Relaxed structures from a DFT study of CH3CH(CH3)NCH adsorbed on Al/Ni-terminated NiAl(110)

They can include metastable forms and reference structures, such as a clean host or a free molecule. Learned potentials proposed many of the starting structures, and made any amorphous part.

A slab (Al32C4H8NNi32), relaxed in rev-vdW-DF2 with the first 32 atoms held:
77
Lattice="9.9787 0 0 -3.3262 9.408 0 0 0 25" pbc="T T F"
Ni 0 0 6
Al 2.495 0 6
Ni 4.989 0 6
Al 7.484 0 6
Al -0.832 2.352 6
Ni 1.663 2.352 6
Al 4.158 2.352 6
Ni 6.652 2.352 6
Ni -1.663 4.704 6
Al 0.832 4.704 6
Ni 3.326 4.704 6
Al 5.821 4.704 6
Al -2.495 7.056 6
Ni 0 7.056 6
Al 2.495 7.056 6
Ni 4.989 7.056 6
Al 0.832 1.176 8.037
Ni 3.326 1.176 8.037
Al 5.821 1.176 8.037
Ni 8.316 1.176 8.037
Ni 0 3.528 8.037
Al 2.495 3.528 8.037
Ni 4.989 3.528 8.037
Al 7.484 3.528 8.037
Al -0.832 5.88 8.037
Ni 1.663 5.88 8.037
Al 4.158 5.88 8.037
Ni 6.653 5.88 8.037
Ni -1.663 8.232 8.037
Al 0.832 8.232 8.037
Ni 3.326 8.232 8.037
Al 5.821 8.232 8.037
Ni 4.99 0.002 10.031
Al 7.49 0.013 10.043
Ni 9.975 0 10.021
Al 9.146 2.345 10.047
Ni -1.656 4.701 10.021
Al 0.823 4.697 10.044
Ni 0.007 7.039 10.026
Al -2.491 7.052 10.05
Al 2.507 7.058 10.034
Ni 4.999 7.081 10.011
Al -0.84 9.386 10.042
Ni 1.695 2.344 10.09
Al 4.153 2.351 10.099
Ni 6.621 2.373 10.07
Ni 3.323 4.674 10.075
Al 5.819 4.709 10.089
Ni 1.671 5.898 11.938
Ni 3.334 1.01 12.046
Ni 8.327 1.173 11.985
Ni -0.016 3.503 11.974
Ni 6.689 5.919 11.993
Ni -1.665 8.196 11.982
Ni 3.337 8.253 11.964
Al 5.849 1.15 12.101
Al 4.181 5.947 12.077
Al 0.834 1.145 12.153
Al 7.532 3.545 12.163
Al 2.4 3.586 12.169
Ni 5.109 3.577 12.151
Al -0.813 5.865 12.173
Al 0.846 8.176 12.158
Al 5.833 8.24 12.17
C 4.269 2.054 13.424
N 3.681 3.295 13.588
H 4.803 1.705 14.33
H 3.348 5.013 14.683
C 3.663 3.977 14.915
H 5.78 4.466 14.937
H 1.606 3.346 15.274
C 5.023 4.019 15.599
C 2.582 3.327 15.782
H 5.369 3.02 15.904
H 2.839 2.279 16.002
H 4.949 4.631 16.509
H 2.488 3.868 16.735

A slab (Al32C4H8NNi32), relaxed in rev-vdW-DF2 with the first 32 atoms held:
77
Lattice="9.9787 0 0 -3.3262 9.408 0 0 0 25" pbc="T T F"
Ni 0 0 6
Al 2.495 0 6
Ni 4.989 0 6
Al 7.484 0 6
Al -0.832 2.352 6
Ni 1.663 2.352 6
Al 4.158 2.352 6
Ni 6.652 2.352 6
Ni -1.663 4.704 6
Al 0.832 4.704 6
Ni 3.326 4.704 6
Al 5.821 4.704 6
Al -2.495 7.056 6
Ni 0 7.056 6
Al 2.495 7.056 6
Ni 4.989 7.056 6
Al 0.832 1.176 8.037
Ni 3.326 1.176 8.037
Al 5.821 1.176 8.037
Ni 8.316 1.176 8.037
Ni 0 3.528 8.037
Al 2.495 3.528 8.037
Ni 4.989 3.528 8.037
Al 7.484 3.528 8.037
Al -0.832 5.88 8.037
Ni 1.663 5.88 8.037
Al 4.158 5.88 8.037
Ni 6.653 5.88 8.037
Ni -1.663 8.232 8.037
Al 0.832 8.232 8.037
Ni 3.326 8.232 8.037
Al 5.821 8.232 8.037
Ni 0 0.007 10.027
Al 2.503 0.015 10.04
Ni 4.985 0.001 10.019
Al 4.16 2.348 10.049
Ni 3.331 4.7 10.023
Al 5.811 4.695 10.043
Ni 4.992 7.039 10.022
Al -2.487 7.058 10.032
Ni 0.009 7.081 10.008
Al 2.496 7.051 10.05
Al 4.147 9.385 10.036
Ni 6.688 2.347 10.095
Al -0.832 2.359 10.102
Ni 1.638 2.375 10.065
Al 0.827 4.704 10.097
Ni 8.307 4.67 10.084
Ni 6.654 5.891 11.933
Ni 8.311 1.018 12.028
Ni 3.337 1.178 11.982
Ni 4.98 3.51 11.978
Ni 1.698 5.921 11.995
Ni 3.322 8.199 11.979
Ni -1.655 8.253 11.954
Al 0.863 1.155 12.087
Al -0.807 5.946 12.063
Al 5.834 8.179 12.149
Al 5.819 1.148 12.152
Al 2.544 3.549 12.176
Ni 0.123 3.594 12.196
Al 7.397 3.585 12.208
Al 4.174 5.87 12.171
Al 0.841 8.243 12.168
C -0.698 2.037 13.395
N 8.674 3.258 13.646
H -0.16 1.659 14.291
H 7.556 5.557 14.744
H -0.645 5.771 14.742
C -1.3 3.717 15.065
C -1.48 5.219 15.204
H 6.59 3.225 15.41
H -0.312 3.433 15.475
H 7.708 1.867 15.704
C 7.58 2.954 15.811
H -1.504 5.488 16.27
H 7.602 3.208 16.88

A slab (Al32C4H8NNi32), relaxed in rev-vdW-DF2 with the first 32 atoms held:
77
Lattice="9.9787 0 0 -3.3262 9.408 0 0 0 25" pbc="T T F"
Ni 0 0 6
Al 2.495 0 6
Ni 4.989 0 6
Al 7.484 0 6
Al -0.832 2.352 6
Ni 1.663 2.352 6
Al 4.158 2.352 6
Ni 6.652 2.352 6
Ni -1.663 4.704 6
Al 0.832 4.704 6
Ni 3.326 4.704 6
Al 5.821 4.704 6
Al -2.495 7.056 6
Ni 0 7.056 6
Al 2.495 7.056 6
Ni 4.989 7.056 6
Al 0.832 1.176 8.037
Ni 3.326 1.176 8.037
Al 5.821 1.176 8.037
Ni 8.316 1.176 8.037
Ni 0 3.528 8.037
Al 2.495 3.528 8.037
Ni 4.989 3.528 8.037
Al 7.484 3.528 8.037
Al -0.832 5.88 8.037
Ni 1.663 5.88 8.037
Al 4.158 5.88 8.037
Ni 6.653 5.88 8.037
Ni -1.663 8.232 8.037
Al 0.832 8.232 8.037
Ni 3.326 8.232 8.037
Al 5.821 8.232 8.037
Ni 4.985 0.011 10.027
Ni 6.646 2.345 10.023
Al 4.154 2.365 10.037
Ni 3.333 4.725 10.017
Ni 4.993 7.048 10.025
Al 7.479 7.05 10.04
Ni 0.006 7.063 10.017
Al 2.495 7.067 10.046
Al 4.143 9.389 10.032
Ni -0.005 0.02 10.076
Al 2.494 -0.001 10.054
Ni 1.636 2.333 10.109
Al -0.828 2.357 10.091
Ni -1.634 4.688 10.071
Al 0.837 4.705 10.066
Al 5.828 4.702 10.053
Ni 8.242 1.105 11.933
Ni 3.337 1.205 11.947
Ni 4.977 3.536 11.981
Ni 1.681 5.935 11.971
Ni 6.646 5.882 11.979
Ni -1.673 8.205 11.958
Ni 3.31 8.229 11.984
Al 7.44 3.525 12.136
Ni -0.069 3.608 12.094
Al 2.502 3.572 12.095
Al -0.837 5.926 12.14
Al 5.804 8.206 12.142
Al 5.8 1.181 12.172
Al 4.157 5.888 12.17
Al 0.816 8.255 12.158
Al 0.861 1.099 12.286
C 0.174 3.003 13.868
N 0.604 1.791 14.105
H -0.015 3.639 14.757
H 2.823 0.478 14.971
H -2.74 8.592 14.989
H 9.066 0.024 15.472
C 0.867 1.285 15.465
H 2.866 2.156 15.562
C 2.375 1.181 15.691
C -3.16 9.352 15.668
H 0.443 2.031 16.165
H 2.579 0.815 16.709
H -3.014 9.003 16.701

A slab (Al32C4H8NNi32), relaxed in rev-vdW-DF2 with the first 32 atoms held:
77
Lattice="9.9787 0 0 -3.3262 9.408 0 0 0 25" pbc="T T F"
Ni 0 0 6
Al 2.495 0 6
Ni 4.989 0 6
Al 7.484 0 6
Al -0.832 2.352 6
Ni 1.663 2.352 6
Al 4.158 2.352 6
Ni 6.652 2.352 6
Ni -1.663 4.704 6
Al 0.832 4.704 6
Ni 3.326 4.704 6
Al 5.821 4.704 6
Al -2.495 7.056 6
Ni 0 7.056 6
Al 2.495 7.056 6
Ni 4.989 7.056 6
Al 0.832 1.176 8.037
Ni 3.326 1.176 8.037
Al 5.821 1.176 8.037
Ni 8.316 1.176 8.037
Ni 0 3.528 8.037
Al 2.495 3.528 8.037
Ni 4.989 3.528 8.037
Al 7.484 3.528 8.037
Al -0.832 5.88 8.037
Ni 1.663 5.88 8.037
Al 4.158 5.88 8.037
Ni 6.653 5.88 8.037
Ni -1.663 8.232 8.037
Al 0.832 8.232 8.037
Ni 3.326 8.232 8.037
Al 5.821 8.232 8.037
Al 7.473 0.001 10.046
Al 9.132 2.347 10.034
Ni 6.649 2.352 10.014
Al 0.825 4.721 10.043
Al 5.821 4.714 10.034
Ni 8.301 4.706 10.018
Al 7.466 7.037 10.021
Ni -0.009 7.061 10.011
Al 2.492 7.079 10.036
Ni 4.977 7.064 10.023
Al 2.487 0.027 10.1
Ni 4.958 0.036 10.071
Ni 1.644 2.37 10.117
Al 4.134 2.358 10.093
Ni 3.324 4.7 10.06
Ni -3.318 9.402 10.055
Ni -0.05 3.54 11.914
Ni 5.06 3.585 11.949
Ni -1.717 8.115 11.921
Ni 8.302 1.167 11.972
Ni 1.665 5.939 11.956
Ni 6.645 5.872 11.977
Ni 3.325 8.241 11.978
Ni 3.427 1.161 12.145
Al 5.866 1.194 12.15
Al 0.827 8.206 12.108
Al 0.759 1.176 12.188
Al 7.492 3.527 12.165
Al 2.454 3.662 12.197
Al -0.827 5.862 12.156
Al 4.163 5.907 12.163
Al 5.803 8.222 12.165
N 2.007 1.273 13.698
C 2.79 2.388 13.69
H -1.66 8.774 14.434
H 3.467 2.522 14.545
C 1.952 0.345 14.866
H 0.765 9.341 14.915
H -0.128 0.893 15.234
C 3.271 0.184 15.606
C 0.823 0.822 15.783
H 3.552 1.092 16.161
H 1.057 1.815 16.198
H -0.15 8.774 16.334
H 0.692 0.116 16.616

A slab (Al32C4H8NNi32), relaxed in rev-vdW-DF2 with the first 32 atoms held:
77
Lattice="9.9787 0 0 -3.3262 9.408 0 0 0 25" pbc="T T F"
Ni 0 0 6
Al 2.495 0 6
Ni 4.989 0 6
Al 7.484 0 6
Al -0.832 2.352 6
Ni 1.663 2.352 6
Al 4.158 2.352 6
Ni 6.652 2.352 6
Ni -1.663 4.704 6
Al 0.832 4.704 6
Ni 3.326 4.704 6
Al 5.821 4.704 6
Al -2.495 7.056 6
Ni 0 7.056 6
Al 2.495 7.056 6
Ni 4.989 7.056 6
Al 0.832 1.176 8.037
Ni 3.326 1.176 8.037
Al 5.821 1.176 8.037
Ni 8.316 1.176 8.037
Ni 0 3.528 8.037
Al 2.495 3.528 8.037
Ni 4.989 3.528 8.037
Al 7.484 3.528 8.037
Al -0.832 5.88 8.037
Ni 1.663 5.88 8.037
Al 4.158 5.88 8.037
Ni 6.653 5.88 8.037
Ni -1.663 8.232 8.037
Al 0.832 8.232 8.037
Ni 3.326 8.232 8.037
Al 5.821 8.232 8.037
Ni 1.667 2.348 10.021
Al 4.148 2.343 10.044
Ni -1.655 4.729 10.009
Al 0.832 4.7 10.049
Ni 3.328 4.689 10.021
Al 5.83 4.707 10.032
Al 2.484 7.034 10.038
Al -2.488 7.069 10.042
Ni -0.004 7.058 10.022
Ni 4.989 7.064 10.03
Al -0.83 9.404 10.048
Al 7.482 0.007 10.098
Ni 9.952 0.02 10.062
Ni 6.643 2.318 10.087
Al 9.14 2.352 10.096
Ni 1.698 9.403 10.095
Ni 4.992 3.543 11.931
Ni 3.315 1.158 11.977
Ni 0.033 3.568 11.992
Ni 1.658 5.848 11.98
Ni 6.658 5.899 11.959
Ni 3.327 8.089 12.027
Ni -1.652 8.234 11.982
Al 7.507 3.594 12.07
Al 4.167 5.832 12.147
Al 5.854 8.211 12.093
Al 0.875 1.194 12.162
Al 5.734 1.231 12.219
Ni 8.42 1.228 12.181
Al 2.509 3.518 12.168
Al -0.824 5.89 12.17
Al 0.831 8.206 12.155
C 4.28 9.098 13.414
N 6.997 0.907 13.67
H 4.808 8.7 14.305
H 6.368 3.456 14.752
H 5.049 2.284 14.986
H 8.812 2.666 14.962
C 7.046 1.406 15.086
H 9.178 0.967 15.341
C 6.068 2.551 15.305
C 8.461 1.782 15.517
H 6.707 0.544 15.691
H 6.04 2.806 16.375
H 8.47 2.015 16.592
